Relaxed structures: P21/m Ta2Se3(10-1) on Pm-3m ScF3(110)

2 cells of Ta2Se3(10-1) on 3 of ScF3(110), with [010] along [1-11]; the film is strained by +2.2% and −0.4% in the plane and −0.5% along its normal. The learned potential PET-MAD placed the film on the substrate, for up to three pairs of terminations. DFT then relaxed up to 6 Å on each side of the interface, with the rest of the substrate held and the rest of the film rigid, and the same atoms of each slab alone.

The interface (63 F, 21 Sc, 24 Se and 16 Ta atoms), relaxed in r2SCAN+rVV10:
124
Lattice="4.0316 5.7015 0 -8.0631 5.7015 0 0 0 44.8" pbc="T T F"
F 0 0.717 6.889
F -4.032 6.419 6.889
F 0 6.419 6.889
Sc 0.005 0.013 8.577
F -6.043 5.467 8.606
F -2.011 5.467 8.606
F 2.02 5.467 8.606
Sc -4.026 5.714 8.577
Sc 0.005 5.714 8.577
F -4.032 4.084 9.808
F -0.001 4.084 9.808
F -4.032 9.786 9.808
F 0.001 1.382 9.982
F -4.03 7.084 9.982
F 0.001 7.084 9.982
Sc -4.029 2.854 11.368
F -2.013 2.85 11.393
Sc 0.003 2.854 11.368
F -6.045 8.552 11.393
Sc -4.029 8.555 11.368
F -2.013 8.552 11.393
F 0 1.425 12.784
F -4.032 4.276 12.784
F 0 4.276 12.784
F -4.032 7.127 12.784
F 0 7.127 12.784
F -4.032 9.978 12.784
Sc 0 0 14.21
F -6.047 5.702 14.21
Sc -4.032 5.702 14.21
F -2.016 5.702 14.21
Sc 0 5.702 14.21
F 2.016 5.702 14.21
F 0 1.425 15.635
F -4.032 4.276 15.635
F 0 4.276 15.635
F -4.032 7.127 15.635
F 0 7.127 15.635
F -4.032 9.978 15.635
Sc -4.032 2.851 17.06
F -2.016 2.851 17.06
Sc 0 2.851 17.06
F 2.016 2.851 17.06
Sc -4.032 8.552 17.06
F -2.016 8.552 17.06
F 0 1.425 18.486
F -4.032 4.276 18.486
F 0 4.276 18.486
F -4.032 7.127 18.486
F 0 7.127 18.486
F -4.032 9.978 18.486
Sc 0 0 19.911
F -6.047 5.702 19.911
Sc -4.032 5.702 19.911
F -2.016 5.702 19.911
Sc 0 5.702 19.911
F 2.016 5.702 19.911
F 0 1.425 21.337
F -4.032 4.276 21.337
F 0 4.276 21.337
F -4.032 7.127 21.337
F 0 7.127 21.337
F -4.032 9.978 21.337
Sc 0.003 2.846 22.757
F -2.019 2.852 22.808
F 2.023 2.904 22.767
Sc -4.032 8.543 22.766
F -2.017 8.535 22.779
Sc 0 8.536 22.778
F 0.096 1.118 23.838
F -0.027 6.806 23.815
F -4.136 6.992 24.128
F -0.019 4.074 24.326
F -4.06 4.169 24.34
F -3.942 9.79 24.322
Sc 0.012 0.081 25.493
Sc 0.041 5.767 25.509
F 2.067 5.423 25.639
Sc -4.035 5.735 25.649
F -2.023 5.675 25.658
F -6.056 5.39 25.936
F 0.266 7.453 26.254
F 0.025 1.721 26.358
F -4.178 7.295 26.895
Se -0.059 4.601 28.236
Se -1.634 7.863 28.369
Se -3.637 4.873 28.451
Se -1.999 1.709 28.585
Se -4.671 9.972 28.68
Se -6.668 7.124 28.803
Ta -4.164 7.489 29.136
Ta -6.199 4.634 29.223
Ta -1.503 5.747 29.979
Ta 0.263 8.35 30.037
Ta -0.27 2.921 30.19
Ta 1.385 5.456 30.18
Ta -5.957 6.635 31.245
Ta -3.982 9.463 31.197
Se -3.437 6.985 31.549
Se -2.105 3.861 31.643
Se -5.509 4.125 31.602
Se -0.51 0.645 31.913
Se -0.079 6.655 31.868
Se 1.528 3.476 32.008
Se -5.846 6.536 34.279
Se -3.83 9.387 34.279
Se -4.313 3.314 34.391
Se -2.297 6.165 34.391
Se -0.944 3.07 34.564
Se 1.072 5.921 34.564
Ta -0.406 0.553 34.902
Ta 1.61 3.404 34.902
Ta -5.871 4.419 36.047
Ta -3.855 7.27 36.047
Ta -2.845 4.411 36.152
Ta -0.829 7.261 36.152
Ta -0.237 2.578 36.913
Ta 1.779 5.429 36.913
Se -7.832 5.808 37.445
Se -5.817 8.659 37.445
Se -2.751 2.212 37.722
Se -0.736 5.062 37.722
Se -4.389 5.513 37.847
Se -2.373 8.363 37.847

The strained slab of P21/m Ta2Se3(10-1) alone (24 Se and 16 Ta atoms), relaxed in r2SCAN+rVV10:
40
Lattice="4.0316 5.7015 0 -8.0631 5.7015 0 0 0 23.04" pbc="T T F"
Se -2.096 1.709 6.704
Se -1.663 7.828 6.797
Se -3.639 4.975 6.878
Se -0.006 4.503 6.978
Se -6.654 7.058 7.213
Se -4.641 9.954 7.22
Ta -6.178 4.593 7.727
Ta -4.162 7.467 7.719
Ta -3.642 2.702 8.442
Ta -1.538 5.811 8.463
Ta -0.591 2.491 8.626
Ta 1.593 5.751 8.628
Ta -5.979 6.589 9.721
Ta -3.949 9.461 9.722
Se -2.073 3.871 10.11
Se -5.456 4.089 10.09
Se -3.454 6.968 10.087
Se -0.048 6.721 10.291
Se 1.478 3.452 10.366
Se -0.521 0.592 10.452
Se -5.859 6.512 12.747
Se -3.844 9.363 12.747
Se -4.327 3.29 12.859
Se -2.311 6.141 12.859
Se -0.957 3.046 13.032
Se 1.059 5.897 13.032
Ta -0.419 0.529 13.37
Ta 1.596 3.38 13.37
Ta -5.885 4.395 14.516
Ta -3.869 7.246 14.516
Ta -2.859 4.387 14.621
Ta -0.843 7.237 14.621
Ta -0.251 2.554 15.381
Ta 1.765 5.405 15.381
Se -7.846 5.784 15.913
Se -5.83 8.635 15.913
Se -2.765 2.188 16.19
Se -0.749 5.038 16.19
Se -4.403 5.489 16.316
Se -2.387 8.339 16.316
